Relaxed structures: R-3m NaHoS2(10-14) on Fd-3m Ge(110)

3 cells of NaHoS2(10-14) on 4 of Ge(110), with [20-2-1] along [1-10]; the film is strained by +0.4% and −4.1% in the plane and +0.9% along its normal. The learned potential PET-MAD placed the film on the substrate, for up to three pairs of terminations. DFT then relaxed up to 6 Å on each side of the interface, with the rest of the substrate held and the rest of the film rigid, and the same atoms of each slab alone.

The interface (88 Ge, 8 H, 21 Ho, 21 Na and 42 S atoms), relaxed in r2SCAN+rVV10:
180
Lattice="8.0016 0 0 0 11.316 0 0 0 56" pbc="T T F"
H 0.011 1.942 7.33
H 4.012 1.942 7.33
H 2.002 5.136 7.326
H 6.002 5.136 7.326
H 0.011 7.6 7.33
H 4.012 7.6 7.33
H 2.002 10.794 7.326
H 6.002 10.794 7.326
Ge 0.004 2.852 8.572
Ge 4.005 2.852 8.572
Ge 2.004 4.229 8.572
Ge 6.005 4.229 8.572
Ge 0.004 8.509 8.572
Ge 4.005 8.509 8.572
Ge 2.004 9.887 8.572
Ge 6.005 9.887 8.572
Ge 2.004 0.001 10.543
Ge 6.005 0.001 10.543
Ge 0.004 1.418 10.543
Ge 4.005 1.418 10.543
Ge 2.004 5.659 10.543
Ge 6.005 5.659 10.543
Ge 0.004 7.076 10.543
Ge 4.005 7.076 10.543
Ge 0.002 2.829 12.546
Ge 4.003 2.829 12.546
Ge 2.003 4.246 12.545
Ge 6.004 4.246 12.545
Ge 0.002 8.487 12.546
Ge 4.003 8.487 12.546
Ge 2.003 9.904 12.545
Ge 6.004 9.904 12.545
Ge 2 0 14.546
Ge 6.001 0 14.546
Ge 0 1.414 14.546
Ge 4.001 1.414 14.546
Ge 2 5.658 14.546
Ge 6.001 5.658 14.546
Ge 0 7.073 14.546
Ge 4.001 7.073 14.546
Ge 0 2.829 16.546
Ge 4.001 2.829 16.546
Ge 2 4.244 16.546
Ge 6.001 4.244 16.546
Ge 0 8.487 16.546
Ge 4.001 8.487 16.546
Ge 2 9.902 16.546
Ge 6.001 9.902 16.546
Ge 2 0 18.547
Ge 6.001 0 18.547
Ge 0 1.414 18.547
Ge 4.001 1.414 18.547
Ge 2 5.658 18.547
Ge 6.001 5.658 18.547
Ge 0 7.073 18.547
Ge 4.001 7.073 18.547
Ge 0 2.829 20.547
Ge 4.001 2.829 20.547
Ge 2 4.244 20.547
Ge 6.001 4.244 20.547
Ge 0 8.487 20.547
Ge 4.001 8.487 20.547
Ge 2 9.902 20.547
Ge 6.001 9.902 20.547
Ge 2 0 22.548
Ge 6.001 0 22.548
Ge 0 1.414 22.548
Ge 4.001 1.414 22.548
Ge 2 5.658 22.548
Ge 6.001 5.658 22.548
Ge 0 7.073 22.548
Ge 4.001 7.073 22.548
Ge 7.992 2.888 24.508
Ge 5.968 4.254 24.542
Ge 2.001 9.893 24.542
Ge 5.986 9.9 24.544
Ge 3.995 2.82 24.557
Ge 2.018 4.258 24.556
Ge 3.999 8.453 24.615
Ge 7.991 8.481 24.563
Ge 6.012 0.03 26.505
Ge 1.977 0.065 26.467
Ge 7.986 1.462 26.503
Ge 7.979 6.937 26.536
Ge 3.996 1.428 26.585
Ge 5.969 5.55 26.616
Ge 2.047 5.626 26.597
Ge 4.028 7.089 26.721
Ge 7.889 8.825 28.008
Ge 7.924 3.238 28.159
Ge 3.98 8.896 28.477
Ge 1.845 10.126 28.53
Ge 3.976 2.889 28.569
Ge 6.057 10.238 28.697
Ge 1.979 4.457 28.78
Ge 5.937 4.475 28.881
S 3.885 1.41 30.572
S 3.959 8.681 30.952
Na 6.076 6.812 31.328
Ho 2.06 10.714 31.336
Ho 2.104 3.226 31.526
Ho 2.109 6.771 31.495
Na 6.114 10.719 31.523
S 0.203 1.292 31.578
Na 6.045 3.128 31.606
S 0.232 8.746 31.572
S 0.134 5.016 31.741
S 4.01 5.003 31.716
S 2.17 10.681 34.087
S 2.119 3.108 34.246
S 2.118 6.924 34.213
Ho 0.216 1.242 34.301
Ho 0.211 8.788 34.28
Ho 0.199 5.024 34.367
Na 4.197 5.029 34.411
Na 4.206 8.762 34.357
S 6.273 10.68 34.406
Na 4.19 1.264 34.462
S 6.288 3.107 34.461
S 6.296 6.925 34.451
S 0.204 1.235 37.073
S 0.204 5.007 37.073
S 0.204 8.779 37.073
Na 2.276 3.136 37.165
Ho 6.279 3.135 37.166
Na 2.276 6.909 37.165
Ho 6.279 6.907 37.166
Na 2.276 10.681 37.165
Ho 6.279 10.679 37.166
S 4.349 1.266 37.259
S 4.349 5.038 37.259
S 4.349 8.81 37.259
S 6.258 3.121 39.898
S 6.258 6.893 39.898
S 6.258 10.665 39.898
Ho 4.331 1.249 39.991
Na 0.328 1.25 39.99
Na 0.328 5.022 39.99
Ho 4.331 5.021 39.991
Na 0.328 8.794 39.99
Ho 4.331 8.793 39.991
S 2.401 3.152 40.084
S 2.401 6.924 40.084
S 2.401 10.696 40.084
S 4.31 1.235 42.723
S 4.31 5.007 42.723
S 4.31 8.779 42.723
Ho 2.383 3.135 42.816
Na 6.382 3.136 42.815
Ho 2.383 6.907 42.816
Na 6.382 6.909 42.815
Ho 2.383 10.679 42.816
Na 6.382 10.681 42.815
S 0.453 1.266 42.909
S 0.453 5.038 42.909
S 0.453 8.81 42.909
S 2.354 3.141 45.572
S 2.354 6.913 45.572
S 2.354 10.685 45.572
Ho 0.444 1.254 45.677
Na 4.407 1.254 45.684
S 6.491 3.14 45.688
Ho 0.444 5.026 45.677
Na 4.407 5.026 45.684
S 6.491 6.912 45.688
Ho 0.444 8.797 45.677
Na 4.407 8.798 45.684
S 6.491 10.684 45.688
Ho 6.359 3.139 48.344
Ho 6.359 6.911 48.344
Ho 6.359 10.683 48.344
S 0.318 1.253 48.42
S 0.318 5.025 48.42
S 0.318 8.797 48.42
Na 2.48 3.139 48.505
Na 2.48 6.911 48.505
Na 2.48 10.683 48.505
S 4.548 1.252 48.651
S 4.548 5.024 48.651
S 4.548 8.796 48.651

The strained slab of R-3m NaHoS2(10-14) alone (21 Ho, 21 Na and 42 S atoms), relaxed in r2SCAN+rVV10:
84
Lattice="8.0016 0 0 0 11.316 0 0 0 30.72" pbc="T T F"
S 4.027 1.253 6.73
S 4.027 5.025 6.729
S 4.027 8.796 6.731
Na 6.113 3.139 6.849
Na 6.113 6.911 6.851
Na 6.113 10.683 6.851
S 0.289 1.252 6.958
S 0.289 5.024 6.958
S 0.289 8.797 6.958
Ho 2.233 3.139 7.052
Ho 2.232 6.91 7.052
Ho 2.233 10.682 7.052
Ho 0.16 1.252 9.692
Na 4.202 1.254 9.674
S 2.103 3.139 9.676
Ho 0.16 5.024 9.693
Na 4.202 5.025 9.671
S 2.103 6.91 9.676
Ho 0.16 8.796 9.693
Na 4.202 8.797 9.671
S 2.103 10.682 9.677
S 6.267 3.139 9.797
S 6.267 6.911 9.797
S 6.267 10.683 9.797
S 0.157 1.242 12.444
S 0.157 5.014 12.444
S 0.157 8.786 12.444
Na 2.228 3.143 12.537
Ho 6.231 3.142 12.537
Na 2.228 6.915 12.537
Ho 6.231 6.914 12.537
Na 2.228 10.687 12.537
Ho 6.231 10.686 12.537
S 4.301 1.273 12.631
S 4.301 5.045 12.631
S 4.301 8.817 12.631
S 6.21 3.128 15.269
S 6.21 6.9 15.269
S 6.21 10.672 15.269
Na 0.281 1.257 15.362
Ho 4.284 1.256 15.362
Na 0.281 5.029 15.362
Ho 4.284 5.028 15.362
Na 0.281 8.801 15.362
Ho 4.284 8.8 15.362
S 2.354 3.159 15.456
S 2.354 6.931 15.456
S 2.354 10.703 15.456
S 4.262 1.242 18.094
S 4.262 5.014 18.094
S 4.262 8.786 18.094
Ho 2.336 3.142 18.187
Na 6.334 3.143 18.187
Ho 2.336 6.914 18.187
Na 6.334 6.915 18.187
Ho 2.336 10.686 18.187
Na 6.334 10.687 18.187
S 0.406 1.273 18.28
S 0.406 5.045 18.28
S 0.406 8.817 18.28
S 2.307 3.148 20.943
S 2.307 6.92 20.943
S 2.307 10.692 20.943
Ho 0.396 1.26 21.048
Ho 0.396 5.032 21.048
Ho 0.396 8.804 21.048
Na 4.359 1.261 21.055
S 6.443 3.147 21.06
Na 4.359 5.033 21.055
S 6.443 6.919 21.06
Na 4.359 8.805 21.055
S 6.443 10.691 21.06
Ho 6.311 3.146 23.715
Ho 6.311 6.918 23.715
Ho 6.311 10.69 23.715
S 0.271 1.26 23.791
S 0.271 5.032 23.791
S 0.271 8.804 23.791
Na 2.432 3.146 23.876
Na 2.432 6.918 23.876
Na 2.432 10.69 23.876
S 4.5 1.259 24.022
S 4.5 5.031 24.022
S 4.5 8.803 24.022
